Relaxed structures: V3Cr3Ge2

Biaxial strain was applied to V3Cr3Ge2 in the (0001) plane. Positive strain is tensile. Indices refer to the conventional cell of the ordered crystal (R32). On the cubic axes of the simpler crystal in which V and Cr aren't told apart, (0001) is of the type {111}. The atoms and the rest of the lattice relaxed, so that the only stress is the imposed one.

V3Cr3Ge2 (R32), -1.6% biaxial strain in the (0001) plane, relaxed in r2SCAN (VASP):
{"group": "R32", "cell": {"a": 6.441, "c": 8.134}, "sites": [["Cr", "9e", 0, 0.2484, 0.5], ["Ge", "6c", 0, 0, 0.2504], ["V", "9d", 0, 0.7512, 0]]}

V3Cr3Ge2 (R32), -1.6% biaxial strain in the (0001) plane, relaxed in PBEsol (Quantum ESPRESSO):
{"group": "R32", "cell": {"a": 6.407, "c": 8.083}, "sites": [["Cr", "9e", 0, 0.2482, 0.5], ["Ge", "6c", 0, 0, 0.2501], ["V", "9d", 0, 0.7508, 0]]}

V3Cr3Ge2 (R32), -0.8% biaxial strain in the (0001) plane, relaxed in r2SCAN (VASP):
{"group": "R32", "cell": {"a": 6.493, "c": 8.082}, "sites": [["Cr", "9e", 0, 0.2494, 0.5], ["Ge", "6c", 0, 0, 0.2509], ["V", "9d", 0, 0.7508, 0]]}

V3Cr3Ge2 (R32), -0.8% biaxial strain in the (0001) plane, relaxed in PBEsol (Quantum ESPRESSO):
{"group": "R32", "cell": {"a": 6.459, "c": 8.033}, "sites": [["Cr", "9e", 0, 0.249, 0.5], ["Ge", "6c", 0, 0, 0.2505], ["V", "9d", 0, 0.7503, 0]]}

V3Cr3Ge2 (R32), +0.8% biaxial strain in the (0001) plane, relaxed in r2SCAN (VASP):
{"group": "R32", "cell": {"a": 6.598, "c": 7.981}, "sites": [["Cr", "9e", 0, 0.2514, 0.5], ["Ge", "6c", 0, 0, 0.2519], ["V", "9d", 0, 0.7499, 0]]}

V3Cr3Ge2 (R32), +0.8% biaxial strain in the (0001) plane, relaxed in PBEsol (Quantum ESPRESSO):
{"group": "R32", "cell": {"a": 6.563, "c": 7.936}, "sites": [["Cr", "9e", 0, 0.2508, 0.5], ["Ge", "6c", 0, 0, 0.2512], ["V", "9d", 0, 0.7494, 0]]}

V3Cr3Ge2 (R32), +1.6% biaxial strain in the (0001) plane, relaxed in r2SCAN (VASP):
{"group": "R32", "cell": {"a": 6.65, "c": 7.932}, "sites": [["Cr", "9e", 0, 0.2524, 0.5], ["Ge", "6c", 0, 0, 0.2523], ["V", "9d", 0, 0.7495, 0]]}

V3Cr3Ge2 (R32), +1.6% biaxial strain in the (0001) plane, relaxed in PBEsol (Quantum ESPRESSO):
{"group": "R32", "cell": {"a": 6.615, "c": 7.889}, "sites": [["Cr", "9e", 0, 0.2516, 0.5], ["Ge", "6c", 0, 0, 0.2515], ["V", "9d", 0, 0.749, 0]]}

V3Cr3Ge2 (R32), +1.6% biaxial strain in the (0001) plane, other dimensions held, relaxed in r2SCAN (VASP):
{"group": "R32", "cell": {"a": 6.65, "c": 8.031}, "sites": [["Cr", "9e", 0, 0.2515, 0.5], ["Ge", "6c", 0, 0, 0.2518], ["V", "9d", 0, 0.7499, 0]]}

V3Cr3Ge2 (R32), +1.6% biaxial strain in the (0001) plane, other dimensions held, relaxed in PBEsol (Quantum ESPRESSO):
{"group": "R32", "cell": {"a": 6.615, "c": 7.984}, "sites": [["Cr", "9e", 0, 0.2509, 0.5], ["Ge", "6c", 0, 0, 0.2512], ["V", "9d", 0, 0.7494, 0]]}
